Relaxed structures from a DFT study of the aqueous equilibrium [MoO2(C3H3O4)(OH)(H2O)] + C3H4O4 ⇌ [MoO2(C3H3O4)2(H2O)] + H2O; ligand, in any protonation state: malonate

They can include metastable forms and fragments. Learned potentials proposed many of the starting structures.

A dissolved species (6 C, 6 H, 1 Mo and 10 O atoms, singlet), relaxed in B3LYP-D4 in a continuum of water:
23
pbc="F F F"
Mo 1.603 -0.716 -0.334
O -0.273 -0.407 -1.598
C -0.786 0.628 -2.031
O -1.857 0.597 -2.783
C -0.283 2.007 -1.735
C 1.217 2.137 -1.529
O 1.847 1.149 -0.936
O 1.806 3.151 -1.865
H -0.76 2.307 -0.783
H -0.617 2.712 -2.505
O 0.132 0.362 1.071
C -0.512 -0.116 2.007
O -1.308 0.621 2.739
C -0.434 -1.551 2.429
C -0.282 -2.554 1.297
O 0.481 -2.224 0.278
O -0.82 -3.646 1.355
H 0.48 -1.636 3.048
H -1.289 -1.82 3.058
O 2.35 -1.53 -1.618
O 2.754 -0.699 0.907
H -1.287 1.554 2.444
H -2.164 -0.323 -2.915

A dissolved species (6 C, 10 H, 1 Mo and 12 O atoms, singlet), relaxed in B3LYP-D4 in a continuum of water:
29
pbc="F F F"
Mo 0.283 2.425 1.062
O 0.785 0.282 1.156
C 1.869 -0.32 1.224
O 3.013 0.276 1.371
C 1.92 -1.821 1.162
C 0.691 -2.381 0.474
O -0.363 -2.598 1.035
O 0.891 -2.589 -0.824
H 1.943 -2.179 2.205
H 2.847 -2.133 0.664
O -1.314 1.399 0.108
C -1.457 0.459 -0.748
O -0.659 0.245 -1.687
C -2.694 -0.4 -0.587
C -2.687 -1.767 -1.251
O -3.498 -2.626 -0.951
O -1.781 -1.989 -2.194
H -3.539 0.162 -1.025
H -2.93 -0.525 0.479
O 1.121 2.078 -1.063
O -0.484 2.361 2.57
O 1.934 2.726 1.432
O -0.368 4.062 0.411
H 2.875 1.262 1.441
H 0.058 -2.881 -1.248
H -1.193 -1.177 -2.262
H 2.055 1.816 -1.095
H 0.602 1.358 -1.511
H 0.081 4.475 -0.349

A dissolved species (6 C, 8 H, 1 Mo and 11 O atoms, singlet), relaxed in B3LYP-D4 in a continuum of water:
26
pbc="F F F"
Mo -0.396 -0.563 -2.379
O -0.882 -1.973 -0.553
C -1.188 -0.944 0.092
O -1.006 0.186 -0.495
C -1.718 -0.995 1.498
C -2.443 0.269 1.904
O -1.928 1.207 2.49
O -3.722 0.255 1.552
H -0.85 -1.137 2.159
H -2.377 -1.869 1.59
O 1.268 0.23 1.895
C 1.186 1.192 1.152
O 0.36 2.205 1.348
C 2.037 1.347 -0.093
C 2.421 -0.013 -0.609
O 1.652 -0.759 -1.213
O 3.656 -0.37 -0.345
H 2.935 1.926 0.172
H 1.478 1.884 -0.869
O -1.952 -0.719 -3.025
O 0.202 0.907 -2.974
O 0.461 -1.985 -3.275
H -4.152 1.095 1.811
H -0.305 1.954 2.036
H 3.838 -1.266 -0.694
H 1.426 -2.064 -3.174

A dissolved species (6 C, 6 H, 1 Mo and 10 O atoms, singlet), relaxed in B3LYP-D4 in a continuum of water:
23
pbc="F F F"
Mo -0.173 -0.76 -1.883
O -0.256 -1.397 0.325
C 0.638 -1.423 1.174
O 0.407 -1.818 2.401
C 2.048 -0.988 0.921
C 2.566 -1.243 -0.484
O 1.737 -1.062 -1.489
O 3.728 -1.559 -0.675
H 2.728 -1.43 1.657
H 2.06 0.109 1.07
O 0.317 1.195 -0.806
C -0.366 1.89 -0.053
O 0.169 2.992 0.413
C -1.754 1.518 0.382
C -2.585 0.762 -0.644
O -1.977 -0.122 -1.4
O -3.788 0.943 -0.724
H -2.313 2.395 0.728
H -1.627 0.842 1.249
O 0.039 0.046 -3.357
O -0.626 -2.335 -2.311
H -0.536 -2.052 2.52
H -0.438 3.499 0.985

A dissolved species (6 C, 10 H, 1 Mo and 12 O atoms, singlet), relaxed in B3LYP-D4 in a continuum of water:
29
pbc="F F F"
Mo 0.98 2.077 0.926
O 1.442 0.277 1.539
C 1.98 -0.781 0.951
O 2.781 -0.712 0.038
C 1.526 -2.099 1.547
C 0.05 -2.387 1.382
O -0.183 -3.68 1.197
O -0.852 -1.567 1.442
H 1.708 -2.064 2.636
H 2.115 -2.919 1.124
O 0.128 -1.986 -1.882
C -0.76 -1.164 -1.99
O -1.951 -1.298 -1.404
C -0.654 0.13 -2.767
C -0.494 1.305 -1.814
O 0.398 1.157 -0.904
O -1.186 2.333 -1.939
H 0.24 0.084 -3.404
H -1.547 0.279 -3.387
O -1.104 1.147 1.44
O 0.883 2.887 2.413
O 2.436 2.613 0.256
O -0.279 3.569 0.095
H -1.146 -3.838 1.14
H -1.961 -2.105 -0.855
H -1.03 0.161 1.432
H -1.834 1.37 0.84
H -0.759 3.234 -0.746
H -0.927 3.979 0.693

A dissolved species (6 C, 8 H, 1 Mo and 11 O atoms, singlet), relaxed in B3LYP-D4 in a continuum of water:
26
pbc="F F F"
Mo 0.374 1.526 1.42
O 1.95 0.567 0.661
C 2.074 -0.279 -0.328
O 1.771 -0.005 -1.489
C 2.55 -1.667 0.038
C 1.467 -2.709 -0.207
O 0.738 -2.579 -1.323
O 1.26 -3.635 0.545
H 3.396 -1.928 -0.621
H 2.868 -1.729 1.083
O -0.562 -0.254 0.425
C -1.641 -0.386 -0.165
O -1.899 -1.451 -0.871
C -2.73 0.639 -0.159
C -2.688 1.684 0.942
O -1.514 2.082 1.386
O -3.718 2.185 1.359
H -3.71 0.144 -0.164
H -2.647 1.183 -1.119
O 0.144 2.102 -0.852
O 1.079 3.042 1.688
O 0.371 0.772 2.936
H -1.104 -2.034 -0.929
H 0.72 1.507 -1.385
H 1.01 -1.782 -1.833
H 0.442 3.007 -1.038

A dissolved species (6 C, 10 H, 1 Mo and 12 O atoms, singlet), relaxed in B3LYP-D4 in a continuum of water:
29
pbc="F F F"
Mo 0.584 -0.86 -0.457
O 1.793 0.596 0.133
C 1.907 1.898 0.142
O 1.041 2.668 -0.262
C 3.222 2.382 0.712
C 4.392 2.028 -0.186
O 5.608 2.24 0.321
O 4.279 1.601 -1.317
H 3.38 1.932 1.705
H 3.2 3.475 0.832
O -2.872 -1.583 1.599
C -3.476 -2.339 0.853
O -4.286 -3.288 1.299
C -3.421 -2.303 -0.658
C -2.407 -1.295 -1.147
O -1.164 -1.667 -0.963
O -2.73 -0.22 -1.641
H -4.424 -2.05 -1.032
H -3.164 -3.31 -1.021
O -0.812 0.19 1.086
O 0.944 -1.939 0.803
O 1.487 -1.424 -1.774
O -0.271 0.841 -1.682
H 5.58 2.568 1.238
H -4.32 -3.269 2.276
H -1.173 1.051 0.824
H -1.586 -0.37 1.333
H -0.063 1.704 -1.25
H -1.25 0.742 -1.766

A dissolved species (6 C, 10 H, 1 Mo and 12 O atoms, singlet), relaxed in B3LYP-D4 in a continuum of water:
29
pbc="F F F"
Mo 0.61 -0.688 -0.59
O 2.11 0.535 -0.215
C 3.175 0.514 0.57
O 3.737 -0.502 0.935
C 3.646 1.901 0.952
C 2.628 2.696 1.742
O 2.97 3.945 2.042
O 1.553 2.275 2.134
H 3.881 2.465 0.033
H 4.569 1.837 1.546
O -2.563 -3.245 -2.359
C -3.387 -3.089 -1.479
O -4.244 -4.039 -1.103
C -3.598 -1.806 -0.707
C -2.48 -0.81 -0.918
O -1.323 -1.211 -0.464
O -2.673 0.282 -1.452
H -3.677 -2.044 0.366
H -4.556 -1.37 -1.026
O 0.028 0.115 1.489
O 1.246 -2.094 0.103
O 0.804 -0.903 -2.258
O -0.297 1.388 -1.095
H 3.841 4.194 1.685
H -4.112 -4.839 -1.648
H 0.553 0.904 1.77
H -0.907 0.348 1.602
H -0.279 2.019 -0.357
H -1.256 1.222 -1.298

A dissolved species (6 C, 8 H, 1 Mo and 11 O atoms, singlet), relaxed in B3LYP-D4 in a continuum of water:
26
pbc="F F F"
Mo -2.399 0.514 0.085
O 2.328 -1.708 -0.774
C 1.599 -2.546 -0.038
O 1.171 -3.603 -0.457
C 1.361 -2.032 1.363
C 0.165 -1.119 1.426
O -0.536 -0.891 0.433
O -0.072 -0.608 2.6
H 2.236 -1.479 1.736
H 1.177 -2.879 2.04
O -0.644 1.995 0.171
C 0.354 2.096 -0.547
O 1.263 3.013 -0.326
C 0.663 1.193 -1.699
C -0.533 0.61 -2.432
O -1.614 0.348 -1.743
O -0.46 0.358 -3.626
H 1.331 1.692 -2.409
H 1.219 0.334 -1.276
O -3.329 -0.904 0.057
O -2.195 0.737 2.006
O -3.484 1.775 -0.234
H -2.164 1.658 2.32
H 2.434 -2.064 -1.677
H 1.035 3.544 0.464
H -0.907 -0.032 2.536

A dissolved species (6 C, 8 H, 1 Mo and 11 O atoms, singlet), relaxed in B3LYP-D4 in a continuum of water:
26
pbc="F F F"
Mo 0.191 0.364 -1.882
O -3.544 0.434 2.731
C -2.743 0.402 1.673
O -2.288 -0.641 1.233
C -2.514 1.787 1.11
C -1.227 1.935 0.324
O -1.202 1.2 -0.772
O -0.327 2.681 0.666
H -2.548 2.523 1.922
H -3.363 1.988 0.432
O 1.443 -1.137 -2.245
C 2.565 -1.621 -1.764
O 3.135 -2.556 -2.303
C 3.163 -0.949 -0.537
C 2.169 -0.516 0.497
O 1.069 -0.03 0.231
O 2.571 -0.671 1.736
H 3.655 -0.025 -0.894
H 3.932 -1.592 -0.095
O -1.002 -1.402 -1.043
O 1.283 1.652 -2.01
O -0.631 0.341 -3.362
H -3.712 -0.475 3.05
H -0.502 -2.211 -0.851
H -1.468 -1.148 -0.206
H 1.897 -0.333 2.36

A dissolved species (6 C, 10 H, 1 Mo and 12 O atoms, singlet), relaxed in B3LYP-D4 in a continuum of water:
29
pbc="F F F"
Mo 1.547 -1.427 -1.111
O -1.318 -3.413 0.254
C -2.452 -2.758 0.116
O -3.476 -3.341 -0.196
C -2.448 -1.257 0.387
C -1.76 -0.436 -0.68
O -0.726 -0.77 -1.245
O -2.295 0.725 -1.001
H -3.485 -0.926 0.518
H -1.9 -1.057 1.323
O 1.516 0.687 -0.078
C 0.986 1.123 0.953
O 0.357 0.368 1.804
C 1.043 2.583 1.315
C 1.561 3.433 0.178
O 0.668 3.566 -0.802
O 2.663 3.944 0.152
H 1.705 2.69 2.188
H 0.034 2.909 1.61
O 3.164 -1.652 -0.654
O 1.662 -0.193 -2.564
O 1.149 -2.82 -1.993
O 0.758 -1.908 0.696
H -0.527 -2.826 0.485
H -3.131 0.903 -0.531
H 0.424 -0.6 1.481
H 1.043 4.104 -1.526
H 1.842 0.735 -2.338
H 1.393 -2.385 1.258

A dissolved species with 12 outer waters (6 C, 32 H, 1 Mo and 23 O atoms, singlet), relaxed in B3LYP-D4 in a continuum of water:
62
pbc="F F F"
Mo -2.753 0.041 -0.774
O 1.959 -1.709 -0.928
C 1.368 -2.773 -0.434
O 1.254 -3.837 -1.027
C 0.806 -2.539 0.953
C -0.44 -1.7 0.876
O -1.019 -1.492 -0.193
O -0.864 -1.223 2.018
H 1.54 -2.024 1.59
H 0.546 -3.497 1.428
O -0.982 1.311 -0.296
C 0.089 1.553 -0.867
O 1.006 2.266 -0.284
C 0.43 1.094 -2.251
C -0.447 0.039 -2.893
O -1.655 -0.149 -2.451
O -0.023 -0.584 -3.866
H 0.367 1.989 -2.898
H 1.48 0.775 -2.285
O -3.72 -1.336 -1.014
O -2.884 0.181 1.145
O -3.7 1.355 -1.268
H -2.756 1.1 1.537
H 2.211 -1.769 -1.928
H 0.719 2.528 0.68
H -1.698 -0.675 1.842
O 0.294 2.785 2.109
H 0.58 1.986 2.652
H 0.705 3.562 2.519
O -2.974 -3.934 1.688
H -2.141 -3.797 2.163
H -3.52 -3.147 1.918
O 2.516 -1.639 -3.421
H 1.681 -1.244 -3.756
H 2.503 -2.592 -3.69
O 0.952 0.609 3.446
H 1.888 0.373 3.22
H 0.405 -0.089 3.042
O -4.564 -1.718 2.262
H -4.025 -0.97 1.921
H -4.639 -1.558 3.215
O 2.257 -4.334 -3.595
H 3.07 -4.858 -3.538
H 1.936 -4.254 -2.669
O 3.548 0.124 2.765
H 3.543 0.25 1.784
H 3.841 -0.79 2.902
O -1.36 4.296 -1.936
H -1.992 4.307 -1.179
H -0.486 4.363 -1.524
O 3.35 0.512 0.044
H 2.805 -0.269 -0.185
H 2.731 1.259 -0.046
O 4.444 0.328 -2.629
H 3.842 -0.359 -2.977
H 4.146 0.455 -1.705
O -2.448 2.597 2.118
H -1.466 2.709 2.182
H -2.797 2.776 3.005
O -3.22 4.351 0.116
H -3.266 5.233 0.513
H -2.972 3.751 0.858

A dissolved species with 12 outer waters (6 C, 32 H, 1 Mo and 23 O atoms, singlet), relaxed in B3LYP-D4 in a continuum of water:
62
pbc="F F F"
Mo -2.141 -0.188 1.275
O 2.238 -3.085 0.366
C 1.279 -3.91 0.725
O 0.779 -4.745 -0.015
C 0.841 -3.709 2.164
C 0.023 -2.454 2.319
O -0.631 -1.991 1.377
O 0.026 -1.927 3.512
H 1.711 -3.663 2.834
H 0.202 -4.548 2.478
O -0.175 0.767 0.852
C 0.699 0.559 -0.004
O 1.828 1.193 0.027
C 0.553 -0.455 -1.094
C -0.863 -0.771 -1.522
O -1.828 -0.67 -0.664
O -1.082 -1.15 -2.677
H 1.154 -0.173 -1.965
H 0.987 -1.39 -0.699
O -3.332 -1.374 1.554
O -1.535 0.102 3.041
O -2.998 1.26 0.96
H -1.063 0.989 3.258
H 2.491 -3.169 -0.638
H 1.847 1.911 0.791
H -0.572 -1.11 3.505
O -3.143 2.199 -1.703
H -3.239 1.929 -0.768
H -3.699 2.987 -1.803
O 4.714 -1.087 -2.28
H 4.284 -0.198 -2.328
H 5.288 -1.133 -3.059
O -2.233 3.761 2.001
H -2.964 4.341 2.263
H -2.647 2.965 1.606
O 1.693 2.989 1.79
H 1.086 3.616 1.284
H 2.502 3.483 1.997
O 0.917 -2.686 -3.876
H 1.259 -2.228 -4.659
H 0.231 -2.084 -3.51
O 3.505 1.388 -2.298
H 2.919 1.376 -1.516
H 2.903 1.488 -3.052
O -0.446 2.375 3.598
H 0.383 2.505 3.091
H -1.09 2.975 3.155
O -3.616 0.011 -3.439
H -2.818 -0.52 -3.247
H -3.517 0.787 -2.848
O -0.049 4.374 0.38
H -0.869 4.253 0.909
H -0.175 3.798 -0.413
O -2.991 -3.567 3.402
H -2.276 -3.278 3.989
H -3.081 -2.838 2.758
O 2.947 -3.156 -2.077
H 3.579 -2.401 -2.188
H 2.207 -2.977 -2.708
O -0.419 2.669 -1.772
H -1.393 2.523 -1.814
H -0.188 3.062 -2.626

A dissolved species with 12 outer waters (6 C, 32 H, 1 Mo and 23 O atoms, singlet), relaxed in B3LYP-D4 in a continuum of water:
62
pbc="F F F"
Mo -1.198 0.808 -2.764
O -2.784 0.457 2.868
C -2.646 0.392 1.568
O -2.056 -0.515 0.986
C -3.329 1.545 0.852
C -2.528 2.051 -0.33
O -2.541 1.251 -1.364
O -1.927 3.121 -0.298
H -3.517 2.36 1.558
H -4.294 1.157 0.486
O 0.429 -0.123 -3.425
C 1.544 -0.64 -2.981
O 2.358 -1.131 -3.756
C 1.795 -0.691 -1.49
C 1.151 0.356 -0.632
O 0.116 0.958 -0.957
O 1.718 0.555 0.511
H 2.874 -0.727 -1.3
H 1.38 -1.657 -1.144
O -1.537 -1.147 -1.686
O -0.758 2.389 -3.186
O -2.252 0.314 -3.999
H -2.337 -0.312 3.368
H -0.994 -1.98 -1.825
H -1.691 -1.019 -0.725
H 1.103 1.12 1.196
O -0.327 -3.458 -2.052
H 0.604 -3.578 -2.349
H -0.394 -3.94 -1.192
O 0.285 1.615 2.191
H -0.066 2.536 2.267
H 0.448 1.22 3.083
O -0.867 4.065 2.107
H -1.38 3.837 1.301
H -1.53 4.203 2.799
O -0.634 -4.693 0.385
H 0.081 -5.306 0.614
H -0.556 -3.951 1.037
O 2.044 -1.523 2.424
H 2.18 -0.908 1.677
H 2.829 -2.091 2.449
O 0.843 0.115 4.393
H 0.005 -0.372 4.534
H 1.372 -0.492 3.83
O -0.5 -2.55 2.082
H 0.43 -2.231 2.156
H -0.988 -1.83 1.624
O -1.571 -1.374 4.259
H -1.197 -2.006 3.592
H -2.096 -1.897 4.885
O 0.716 4.084 -0.891
H 0.946 4.28 0.03
H -0.163 3.66 -0.835
O 2.295 -3.887 -2.976
H 2.551 -2.995 -3.282
H 2.911 -4.086 -2.254
O 2.057 2.234 -4.845
H 1.364 1.557 -4.87
H 2.244 2.344 -3.883
O 2.604 2.506 -2.145
H 1.935 3.065 -1.681
H 3.45 2.952 -1.996

A dissolved species with 12 outer waters (6 C, 32 H, 1 Mo and 23 O atoms, singlet), relaxed in B3LYP-D4 in a continuum of water:
62
pbc="F F F"
Mo 0.374 1.962 -1.623
O -3.018 0.981 2.843
C -2.72 1.214 1.597
O -2.49 0.327 0.771
C -2.684 2.689 1.238
C -1.332 3.083 0.663
O -1.137 2.63 -0.562
O -0.521 3.754 1.275
H -2.902 3.298 2.12
H -3.451 2.857 0.466
O 1.583 0.52 -2.288
C 2.442 -0.346 -1.831
O 2.978 -1.152 -2.589
C 2.819 -0.31 -0.367
C 1.736 0.089 0.594
O 0.869 0.936 0.309
O 1.796 -0.458 1.757
H 3.607 0.46 -0.269
H 3.259 -1.27 -0.076
O -1.011 0.177 -1.503
O 1.544 3.127 -1.212
O -0.173 2.414 -3.166
H -2.94 -0.018 3.111
H -0.535 -0.695 -1.286
H -1.628 0.313 -0.742
H 1.073 -0.041 2.437
O -1.849 -2.335 1.17
H -2.147 -1.416 0.98
H -2.544 -2.906 0.809
O 0.192 0.603 3.314
H -0.014 0.102 4.135
H 0.653 1.446 3.568
O 1.28 -1.811 -4.766
H 1.934 -1.493 -4.11
H 0.689 -1.037 -4.933
O -0.628 -0.966 5.437
H -0.051 -1.702 5.696
H -0.873 -0.531 6.269
O 0.138 -2.039 -0.807
H 0.088 -2.685 -1.55
H -0.502 -2.331 -0.123
O -2.737 -1.423 3.669
H -2.004 -1.347 4.323
H -2.365 -1.928 2.912
O 2.969 3.068 1.326
H 2.449 3.084 0.499
H 3.517 3.866 1.288
O 0.264 -3.628 -3.034
H 0.528 -2.991 -3.751
H -0.448 -4.174 -3.398
O -0.458 0.287 -5.247
H -1.267 -0.038 -4.783
H -0.201 1.067 -4.725
O 1.555 2.9 3.693
H 2.236 2.829 4.38
H 2.057 2.984 2.844
O -2.55 -0.605 -3.684
H -3.345 -0.053 -3.737
H -2.084 -0.302 -2.871
O 2.902 -3.972 -2.01
H 1.984 -4.042 -2.342
H 3.095 -3.02 -2.109
